Relaxed structures from a DFT study of interstitial C at the metastable form of the coincidence interface of RuAl(110) with O-terminated α-quartz SiO2(0001)

They can include metastable forms and reference structures, such as a clean host or a free molecule. Learned potentials proposed many of the starting structures, and made any amorphous part.

A slab (Al66CO72Ru66Si30, net moment 7.8 μB), relaxed in r2SCAN with the first 38 atoms held:
235
Lattice="0 8.4365 0 -14.9137 0 0 0 0 36.83" pbc="T T F"
Si -7.109 1.477 15.143
Si -12.149 1.539 15.18
Si -4.589 5.694 15.153
Si -9.642 5.775 15.157
Si -14.53 5.957 15.245
Si -2.191 1.655 15.305
O -5.841 2.028 15.995
O -3.254 6.054 16.011
O -13.243 0.809 16.136
O -10.845 1.827 16.102
O -10.687 4.999 16.139
O -5.65 5.104 16.231
O -13.221 6.101 16.18
O -8.434 6.204 16.172
O -8.008 0.705 16.287
O -0.905 1.721 16.315
O -3.345 1.263 16.419
O -0.666 5.483 16.441
Al -2.251 5.518 17.443
Al -5.066 1.272 17.483
Al -14.29 1.354 17.501
Ru -9.938 3.483 17.603
Ru -6.444 3.463 17.618
Al -10.987 1.09 17.748
Al -8.128 5.328 17.744
Al -11.145 5.762 17.732
Ru -9.379 7.643 17.661
Ru -12.75 7.711 17.687
Ru -3.587 7.673 17.713
Al -8.199 1.656 17.82
Ru -0.695 3.489 17.815
Al -14.022 5.457 17.786
Ru -6.732 7.784 17.778
Al -2.129 1.328 17.915
Ru -3.637 3.45 17.902
Al -5.231 5.747 17.865
Ru -0.716 7.587 17.907
Ru -12.616 3.34 17.99
O -3.819 2.89 6.54
O -10.697 7.764 6.499
O -8.729 2.83 6.587
O -1.264 7.032 6.573
O -6.33 7.068 6.593
O -13.499 3.031 6.669
O -4.756 2.112 7.6
O -12.02 5.123 7.57
O -2.283 6.342 7.617
O -9.627 2.01 7.651
O -7.225 6.279 7.683
O -12.546 6.458 7.765
Si -13.15 3.914 7.933
Si -11.302 7.564 7.981
Si -8.735 3.276 8.14
Si -3.82 3.349 8.089
Si -6.302 7.538 8.138
Si -1.308 7.548 8.105
O -1.894 0.547 8.484
O -12.093 0.377 8.634
O -4.467 4.713 8.588
O -6.963 0.451 8.656
O -9.453 4.585 8.673
O -14.402 4.666 8.666
O -12.461 2.995 9.104
O -7.483 2.982 9.123
O -2.606 3.001 9.091
O -10.189 7.08 9.074
O -5.051 7.221 9.111
O -0.148 7.215 9.168
Si -12.057 1.57 9.708
Si -2.029 1.615 9.684
Si -4.547 5.822 9.748
Si -6.996 1.594 9.787
Si -14.495 5.815 9.77
Si -9.589 5.758 9.759
O -10.559 1.695 10.328
O -0.612 1.909 10.382
O -8.135 6.032 10.436
O -5.542 1.826 10.461
O -13.072 6.062 10.488
O -3.117 6.084 10.459
O -3.045 1.031 10.812
O -8.038 1.143 10.943
O -13.061 1.201 10.95
O -5.605 5.307 10.859
O -0.61 5.371 10.949
O -10.582 5.278 10.954
Si -9.539 1.324 11.507
Si -4.47 1.254 11.525
Si -7.061 5.505 11.522
Si -14.528 1.445 11.557
Si -12.03 5.561 11.596
Si -2.06 5.598 11.58
O -4.972 8.287 12.149
O -7.489 4.095 12.196
O -2.527 4.179 12.2
O -9.948 8.375 12.236
O -0.193 0.099 12.255
O -12.524 4.218 12.346
O -9.569 2.526 12.597
O -4.302 2.311 12.749
O -14.515 2.569 12.732
O -6.952 6.621 12.694
O -11.961 6.725 12.718
O -2.001 6.703 12.779
Si -8.538 3.542 13.298
Si -3.448 3.535 13.342
Si -5.948 7.715 13.303
Si -10.984 7.83 13.34
Si -13.545 3.64 13.443
Si -1.098 7.883 13.409
O -6.798 0.495 13.923
O -11.863 0.619 13.9
O -4.43 4.652 13.942
O -9.295 4.821 13.919
O -14.431 4.823 14.111
O -2.048 0.528 14.164
O -7.825 2.78 14.526
O -5.09 7.087 14.512
O -2.517 3.05 14.593
O -10.2 7.173 14.587
O -0.129 7.316 14.582
O -12.749 2.947 14.667
Ru -6.612 1.346 19.707
Ru -12.628 1.454 19.654
Ru -3.616 5.542 19.718
Ru -9.618 5.591 19.741
Ru -0.727 5.643 19.748
Ru -0.626 1.335 19.804
Ru -9.632 1.36 19.78
Ru -3.716 1.394 19.789
Al -8.132 3.476 19.765
Ru -12.595 5.539 19.765
Ru -6.674 5.6 19.784
Al -11.116 7.684 19.752
Al -5.127 7.684 19.808
Al -14.215 3.523 19.937
Al -10.998 3.501 19.914
Al -5.221 3.501 19.86
Al -2.125 3.45 19.904
Al -14.032 7.694 19.859
Al -8.157 7.699 19.86
Al -2.238 7.74 19.888
Al -8.11 1.347 21.877
Al -14.08 1.367 21.924
Al -11.135 1.38 21.884
Al -5.174 1.375 21.919
Al -2.177 1.36 21.904
Ru -12.609 3.482 21.93
Ru -9.585 3.464 21.939
Ru -6.668 3.482 21.919
Ru -3.669 3.469 21.939
Al -14.116 5.591 21.898
Al -11.098 5.574 21.891
Al -8.156 5.604 21.902
Al -5.129 5.578 21.875
Al -2.185 5.592 21.923
Ru -12.587 7.691 21.9
Ru -9.651 7.703 21.906
Ru -6.632 7.687 21.917
Ru -3.678 7.697 21.929
Ru -0.67 7.695 21.929
Ru -0.695 3.475 21.984
Ru -12.601 1.363 24.012
Ru -9.627 1.375 24.007
Ru -6.648 1.368 24.023
Ru -3.655 1.366 24.032
Ru -0.687 1.372 24.026
Al -11.123 3.474 24.028
Al -5.152 3.47 24.044
Ru -12.612 5.585 23.997
Ru -9.635 5.573 24.016
Ru -6.632 5.577 24.003
Ru -3.67 5.591 24.03
Ru -0.684 5.583 24.025
Al -14.097 7.696 24.037
Al -11.122 7.692 24.034
Al -8.152 7.688 24.004
Al -5.148 7.699 24.032
Al -2.163 7.693 24.035
Al -14.088 3.473 24.062
Al -8.122 3.475 24.063
Al -2.195 3.48 24.081
Al -14.104 1.368 26.107
Al -11.123 1.37 26.099
Al -8.12 1.352 26.092
Al -5.15 1.382 26.117
Al -14.098 5.586 26.098
Al -11.142 5.58 26.087
Al -8.123 5.593 26.067
Al -5.162 5.575 26.119
Ru -9.646 7.693 26.149
Ru -6.64 7.682 26.11
Ru -3.646 7.686 26.142
Al -2.172 1.38 26.152
Ru -12.585 3.473 26.159
Ru -9.585 3.476 26.195
Ru -6.681 3.477 26.217
Ru -3.685 3.503 26.194
Ru -0.684 3.482 26.165
Al -2.186 5.583 26.154
Ru -12.617 7.696 26.152
Ru -0.685 7.694 26.158
Al -8.128 7.688 28.129
Al -5.118 7.794 28.091
Ru -9.644 1.328 28.231
Al -14.085 3.47 28.194
Al -2.152 3.499 28.197
Ru -9.663 5.618 28.192
Al -14.079 7.7 28.218
Al -2.197 7.697 28.2
Ru -0.642 1.35 28.329
Ru -12.59 1.384 28.283
Ru -6.646 1.359 28.28
Ru -3.66 1.412 28.341
Al -5.196 3.433 28.26
Al -11.014 3.475 28.261
Ru -6.638 5.546 28.297
Ru -12.61 5.562 28.275
Ru -0.66 5.608 28.308
Al -11.232 7.689 28.289
Ru -8.139 3.452 28.433
Ru -3.833 5.627 28.519
C -5.346 6.332 29.596
Al -5.126 0.95 30.242
Al -2.141 1.368 30.177
Al -2.084 5.565 30.187
Ru -6.734 7.522 30.213
Ru -9.54 7.669 30.234
Ru -11.05 1.276 30.285
Al -8.185 1.453 30.267
Al -14.059 1.705 30.29
Ru -12.365 3.469 30.326
Al -14.057 5.236 30.286
Al -8.34 5.326 30.258
Ru -11.067 5.648 30.28

A slab (Al66CO72Ru66Si30, net moment 5.8 μB), relaxed in r2SCAN with the first 38 atoms held:
235
Lattice="0 8.4365 0 -14.9137 0 0 0 0 36.83" pbc="T T F"
Si -7.109 1.477 15.143
Si -12.149 1.539 15.18
Si -4.589 5.694 15.153
Si -9.642 5.775 15.157
Si -14.53 5.957 15.245
Si -2.191 1.655 15.305
O -5.841 2.028 15.995
O -3.254 6.054 16.011
O -13.243 0.809 16.136
O -10.845 1.827 16.102
O -10.687 4.999 16.139
O -5.65 5.104 16.231
O -13.221 6.101 16.18
O -8.434 6.204 16.172
O -8.008 0.705 16.287
O -0.905 1.721 16.315
O -3.345 1.263 16.419
O -0.666 5.483 16.441
Al -2.251 5.518 17.443
Al -5.066 1.272 17.483
Al -14.29 1.354 17.501
Ru -9.938 3.483 17.603
Ru -6.444 3.463 17.618
Al -10.987 1.09 17.748
Al -8.128 5.328 17.744
Al -11.145 5.762 17.732
Ru -9.379 7.643 17.661
Ru -12.75 7.711 17.687
Ru -3.587 7.673 17.713
Al -8.199 1.656 17.82
Ru -0.695 3.489 17.815
Al -14.022 5.457 17.786
Ru -6.732 7.784 17.778
Al -2.129 1.328 17.915
Ru -3.637 3.45 17.902
Al -5.231 5.747 17.865
Ru -0.716 7.587 17.907
Ru -12.616 3.34 17.99
O -3.821 2.892 6.539
O -10.695 7.763 6.499
O -8.73 2.83 6.587
O -1.264 7.031 6.573
O -6.33 7.068 6.593
O -13.499 3.03 6.667
O -4.758 2.113 7.599
O -12.022 5.123 7.563
O -2.283 6.342 7.617
O -9.629 2.01 7.651
O -7.225 6.28 7.683
O -12.546 6.458 7.764
Si -13.149 3.913 7.931
Si -11.301 7.563 7.981
Si -8.736 3.277 8.14
Si -3.82 3.35 8.089
Si -6.302 7.538 8.138
Si -1.307 7.548 8.105
O -1.893 0.547 8.483
O -12.092 0.377 8.633
O -4.467 4.713 8.588
O -6.962 0.452 8.655
O -9.454 4.585 8.673
O -14.401 4.665 8.664
O -12.458 2.996 9.101
O -7.485 2.982 9.123
O -2.606 3.001 9.09
O -10.189 7.08 9.075
O -5.051 7.221 9.111
O -0.147 7.214 9.167
Si -12.056 1.57 9.706
Si -2.03 1.614 9.683
Si -4.547 5.823 9.748
Si -6.997 1.594 9.787
Si -14.495 5.814 9.769
Si -9.588 5.758 9.76
O -10.559 1.694 10.328
O -0.613 1.909 10.382
O -8.134 6.031 10.435
O -5.543 1.826 10.461
O -13.072 6.06 10.487
O -3.117 6.085 10.458
O -3.046 1.03 10.809
O -8.038 1.141 10.942
O -13.061 1.202 10.947
O -5.605 5.308 10.86
O -0.61 5.37 10.947
O -10.581 5.279 10.955
Si -9.539 1.323 11.506
Si -4.47 1.254 11.524
Si -7.06 5.506 11.523
Si -14.528 1.446 11.556
Si -12.029 5.561 11.597
Si -2.06 5.598 11.579
O -4.973 8.287 12.148
O -7.489 4.095 12.196
O -2.527 4.18 12.2
O -9.948 8.375 12.236
O -0.192 0.101 12.255
O -12.522 4.219 12.347
O -9.568 2.527 12.596
O -4.301 2.311 12.748
O -14.514 2.571 12.731
O -6.953 6.621 12.694
O -11.962 6.726 12.717
O -2 6.704 12.777
Si -8.537 3.542 13.297
Si -3.448 3.535 13.341
Si -5.948 7.715 13.303
Si -10.984 7.83 13.34
Si -13.544 3.64 13.443
Si -1.098 7.883 13.409
O -6.798 0.495 13.923
O -11.862 0.62 13.9
O -4.43 4.652 13.942
O -9.295 4.821 13.919
O -14.431 4.824 14.111
O -2.048 0.527 14.164
O -7.825 2.78 14.526
O -5.09 7.087 14.512
O -2.516 3.05 14.593
O -10.201 7.173 14.587
O -0.129 7.316 14.582
O -12.749 2.947 14.667
Ru -6.616 1.345 19.706
Ru -12.628 1.454 19.657
Ru -3.616 5.539 19.717
Ru -9.623 5.59 19.743
Ru -0.623 1.335 19.806
Ru -9.635 1.36 19.782
Ru -3.713 1.394 19.788
Al -8.137 3.476 19.762
Ru -12.594 5.539 19.768
Ru -6.677 5.6 19.781
Ru -0.722 5.642 19.752
Al -11.118 7.684 19.753
Al -5.127 7.685 19.804
Al -14.21 3.522 19.941
Al -11.002 3.5 19.918
Al -5.225 3.499 19.855
Al -2.118 3.45 19.9
Al -14.031 7.693 19.86
Al -8.162 7.697 19.859
Al -2.234 7.737 19.884
Al -8.121 1.345 21.879
Al -14.074 1.367 21.933
Al -11.14 1.379 21.891
Al -5.177 1.373 21.906
Al -2.167 1.358 21.902
Ru -12.607 3.482 21.942
Ru -9.59 3.464 21.943
Ru -6.676 3.48 21.912
Ru -3.665 3.47 21.926
Al -14.108 5.591 21.909
Al -11.102 5.574 21.907
Al -8.163 5.605 21.9
Al -5.136 5.576 21.868
Al -2.176 5.592 21.92
Ru -12.588 7.69 21.903
Ru -9.656 7.7 21.908
Ru -6.636 7.687 21.908
Ru -3.676 7.693 21.92
Ru -0.665 7.694 21.929
Ru -0.69 3.475 21.988
Ru -12.599 1.368 24.039
Ru -9.642 1.373 24.016
Ru -6.65 1.37 24.007
Ru -3.657 1.363 24.01
Ru -0.679 1.373 24.037
Al -5.151 3.468 24.014
Ru -12.612 5.585 24.024
Ru -9.629 5.572 24.033
Ru -6.642 5.568 23.996
Ru -3.67 5.587 24.012
Ru -0.681 5.582 24.033
Al -14.086 7.697 24.042
Al -11.136 7.688 24.035
Al -8.155 7.691 23.997
Al -5.153 7.694 24.004
Al -2.159 7.691 24.024
Al -14.079 3.475 24.079
Al -11.123 3.479 24.051
Al -8.138 3.47 24.067
Al -2.191 3.478 24.07
Al -8.125 1.346 26.07
Al -5.151 1.364 26.097
Al -2.193 1.377 26.137
Ru -3.7 3.474 26.145
Al -14.095 5.592 26.121
Al -11.137 5.578 26.11
Al -8.102 5.584 26.095
Al -5.169 5.572 26.102
Al -2.203 5.581 26.145
Ru -9.661 7.687 26.129
Ru -6.626 7.683 26.078
Ru -3.66 7.694 26.103
Ru -0.683 7.702 26.145
Al -14.09 1.376 26.151
Al -11.131 1.372 26.151
Ru -12.58 3.469 26.207
Ru -9.583 3.469 26.231
Ru -6.663 3.461 26.18
Ru -0.688 3.484 26.165
Ru -12.618 7.712 26.187
Al -8.132 7.708 28.034
Al -5.113 7.662 28.141
Ru -9.612 1.334 28.236
Ru -6.641 1.344 28.222
Al -14.114 3.508 28.197
Al -2.193 3.496 28.172
Ru -9.648 5.614 28.221
Al -14.105 7.708 28.225
Al -2.229 7.691 28.163
Ru -3.714 1.389 28.32
Ru -0.703 1.362 28.293
Al -11.023 3.475 28.325
Al -5.22 3.48 28.282
Ru -12.586 5.583 28.307
Ru -6.644 5.62 28.3
Ru -3.726 5.556 28.286
Ru -0.673 5.632 28.293
Al -11.207 7.716 28.299
Ru -8.063 3.477 28.399
Ru -12.642 1.389 28.489
Al -2.221 5.581 30.128
Ru -6.902 7.505 30.128
Al -5.208 0.908 30.223
Al -2.241 1.388 30.178
Al -14.134 5.378 30.242
Ru -9.418 7.631 30.237
Al -8.083 1.536 30.26
Al -14.486 1.898 30.342
Al -8.261 5.205 30.275
Ru -10.995 5.663 30.297
Ru -10.721 1.227 30.421
Ru -12.544 3.544 30.359
C -12.547 1.586 30.56

A slab (Al66CO72Ru66Si30, net moment 4 μB), relaxed in r2SCAN with the first 38 atoms held:
235
Lattice="0 8.4365 0 -14.9137 0 0 0 0 36.83" pbc="T T F"
Si -7.109 1.477 15.143
Si -12.149 1.539 15.18
Si -4.589 5.694 15.153
Si -9.642 5.775 15.157
Si -14.53 5.957 15.245
Si -2.191 1.655 15.305
O -5.841 2.028 15.995
O -3.254 6.054 16.011
O -13.243 0.809 16.136
O -10.845 1.827 16.102
O -10.687 4.999 16.139
O -5.65 5.104 16.231
O -13.221 6.101 16.18
O -8.434 6.204 16.172
O -8.008 0.705 16.287
O -0.905 1.721 16.315
O -3.345 1.263 16.419
O -0.666 5.483 16.441
Al -2.251 5.518 17.443
Al -5.066 1.272 17.483
Al -14.29 1.354 17.501
Ru -9.938 3.483 17.603
Ru -6.444 3.463 17.618
Al -10.987 1.09 17.748
Al -8.128 5.328 17.744
Al -11.145 5.762 17.732
Ru -9.379 7.643 17.661
Ru -12.75 7.711 17.687
Ru -3.587 7.673 17.713
Al -8.199 1.656 17.82
Ru -0.695 3.489 17.815
Al -14.022 5.457 17.786
Ru -6.732 7.784 17.778
Al -2.129 1.328 17.915
Ru -3.637 3.45 17.902
Al -5.231 5.747 17.865
Ru -0.716 7.587 17.907
Ru -12.616 3.34 17.99
O -3.82 2.892 6.539
O -10.697 7.764 6.499
O -8.73 2.829 6.588
O -1.264 7.032 6.572
O -6.33 7.068 6.592
O -13.501 3.03 6.668
O -4.757 2.113 7.599
O -12.021 5.123 7.564
O -2.283 6.342 7.617
O -9.629 2.01 7.651
O -7.225 6.28 7.683
O -12.546 6.457 7.764
Si -13.149 3.913 7.931
Si -11.302 7.563 7.981
Si -8.737 3.276 8.14
Si -3.82 3.35 8.089
Si -6.302 7.538 8.137
Si -1.307 7.548 8.104
O -1.893 0.548 8.483
O -12.094 0.377 8.634
O -4.467 4.713 8.588
O -6.962 0.452 8.655
O -9.455 4.585 8.672
O -14.401 4.665 8.665
O -12.458 2.996 9.101
O -7.485 2.982 9.124
O -2.606 3.001 9.09
O -10.189 7.08 9.074
O -5.051 7.221 9.111
O -0.147 7.215 9.167
Si -12.057 1.57 9.707
Si -2.029 1.614 9.683
Si -4.547 5.823 9.748
Si -6.997 1.593 9.787
Si -14.495 5.814 9.769
Si -9.589 5.758 9.759
O -10.559 1.694 10.328
O -0.613 1.909 10.382
O -8.134 6.031 10.435
O -5.543 1.826 10.461
O -13.072 6.062 10.487
O -3.117 6.085 10.458
O -3.046 1.03 10.809
O -8.038 1.141 10.942
O -13.061 1.203 10.948
O -5.605 5.308 10.86
O -0.61 5.371 10.947
O -10.581 5.278 10.954
Si -9.539 1.323 11.506
Si -4.47 1.254 11.524
Si -7.06 5.506 11.522
Si -14.528 1.446 11.557
Si -12.03 5.561 11.596
Si -2.06 5.599 11.58
O -4.973 8.287 12.148
O -7.488 4.095 12.196
O -2.527 4.18 12.2
O -9.948 8.375 12.235
O -0.192 0.1 12.255
O -12.524 4.219 12.346
O -9.568 2.527 12.596
O -4.3 2.311 12.748
O -14.515 2.57 12.732
O -6.953 6.622 12.693
O -11.962 6.725 12.718
O -2 6.704 12.778
Si -8.537 3.542 13.297
Si -3.448 3.536 13.341
Si -5.948 7.715 13.303
Si -10.984 7.83 13.34
Si -13.545 3.64 13.443
Si -1.098 7.883 13.409
O -6.798 0.495 13.922
O -11.863 0.619 13.9
O -4.43 4.652 13.942
O -9.295 4.821 13.919
O -14.431 4.824 14.111
O -2.047 0.528 14.164
O -7.825 2.78 14.526
O -5.09 7.087 14.512
O -2.517 3.05 14.593
O -10.2 7.173 14.587
O -0.129 7.316 14.582
O -12.749 2.947 14.666
Ru -6.612 1.345 19.707
Ru -12.628 1.453 19.654
Ru -3.616 5.54 19.718
Ru -9.618 5.59 19.741
Ru -0.727 5.641 19.748
Ru -0.626 1.334 19.803
Ru -9.632 1.359 19.78
Ru -3.716 1.393 19.789
Al -8.132 3.475 19.765
Ru -12.594 5.538 19.765
Ru -6.674 5.598 19.784
Al -11.116 7.683 19.752
Al -5.127 7.683 19.808
Al -2.125 3.449 19.904
Al -14.215 3.521 19.936
Al -10.998 3.5 19.914
Al -5.221 3.5 19.86
Al -14.032 7.692 19.859
Al -8.157 7.697 19.86
Al -2.238 7.738 19.888
Al -8.109 1.345 21.877
Al -14.08 1.366 21.923
Al -11.135 1.379 21.884
Al -5.174 1.373 21.919
Al -2.176 1.359 21.904
Ru -12.609 3.48 21.93
Ru -9.584 3.463 21.939
Ru -6.668 3.481 21.92
Ru -3.669 3.467 21.94
Al -14.116 5.59 21.898
Al -11.098 5.573 21.891
Al -8.156 5.603 21.902
Al -5.129 5.576 21.875
Al -2.185 5.59 21.923
Ru -12.587 7.689 21.899
Ru -9.651 7.701 21.906
Ru -6.632 7.686 21.917
Ru -3.678 7.695 21.929
Ru -0.67 7.694 21.929
Ru -0.695 3.474 21.984
Ru -12.602 1.361 24.012
Ru -9.627 1.373 24.007
Ru -6.649 1.366 24.023
Ru -3.655 1.364 24.032
Ru -0.687 1.37 24.026
Al -11.123 3.472 24.029
Al -5.151 3.468 24.044
Ru -12.612 5.583 23.997
Ru -9.634 5.571 24.017
Ru -6.632 5.574 24.004
Ru -3.669 5.589 24.029
Ru -0.683 5.581 24.025
Al -14.097 7.694 24.036
Al -11.123 7.69 24.032
Al -8.152 7.686 24.003
Al -5.148 7.697 24.032
Al -2.163 7.691 24.035
Al -14.088 3.471 24.061
Al -8.121 3.473 24.064
Al -2.194 3.478 24.081
Al -14.105 1.366 26.107
Al -11.123 1.368 26.097
Al -8.12 1.35 26.092
Al -5.15 1.379 26.116
Al -14.097 5.585 26.099
Al -11.143 5.578 26.086
Al -8.123 5.59 26.068
Al -5.161 5.572 26.119
Ru -9.646 7.691 26.146
Ru -6.641 7.679 26.111
Ru -3.645 7.684 26.141
Al -2.171 1.378 26.152
Ru -12.586 3.471 26.159
Ru -9.585 3.473 26.196
Ru -6.679 3.474 26.218
Ru -3.684 3.501 26.194
Ru -0.683 3.481 26.166
Al -2.186 5.58 26.154
Ru -12.618 7.695 26.15
Ru -0.686 7.691 26.157
Al -8.131 7.688 28.13
Al -5.119 7.793 28.09
Ru -9.645 1.329 28.227
Al -14.083 3.468 28.196
Al -2.152 3.497 28.198
Ru -9.663 5.617 28.187
Al -14.08 7.698 28.216
Al -2.196 7.695 28.199
Ru -0.641 1.349 28.329
Ru -12.59 1.379 28.281
Ru -6.645 1.358 28.279
Ru -3.659 1.409 28.34
Al -5.192 3.431 28.26
Al -11.018 3.474 28.263
Ru -6.637 5.544 28.297
Ru -12.609 5.563 28.276
Ru -0.66 5.605 28.308
Al -11.227 7.687 28.286
Ru -8.135 3.454 28.431
Ru -3.833 5.626 28.52
C -5.345 6.333 29.596
Al -5.125 0.947 30.241
Al -2.141 1.364 30.177
Al -2.084 5.564 30.186
Ru -6.737 7.522 30.209
Ru -9.546 7.672 30.234
Ru -11.051 1.278 30.285
Al -8.186 1.454 30.262
Al -14.058 1.697 30.289
Ru -12.37 3.467 30.334
Al -14.058 5.24 30.284
Al -8.34 5.328 30.255
Ru -11.065 5.643 30.286
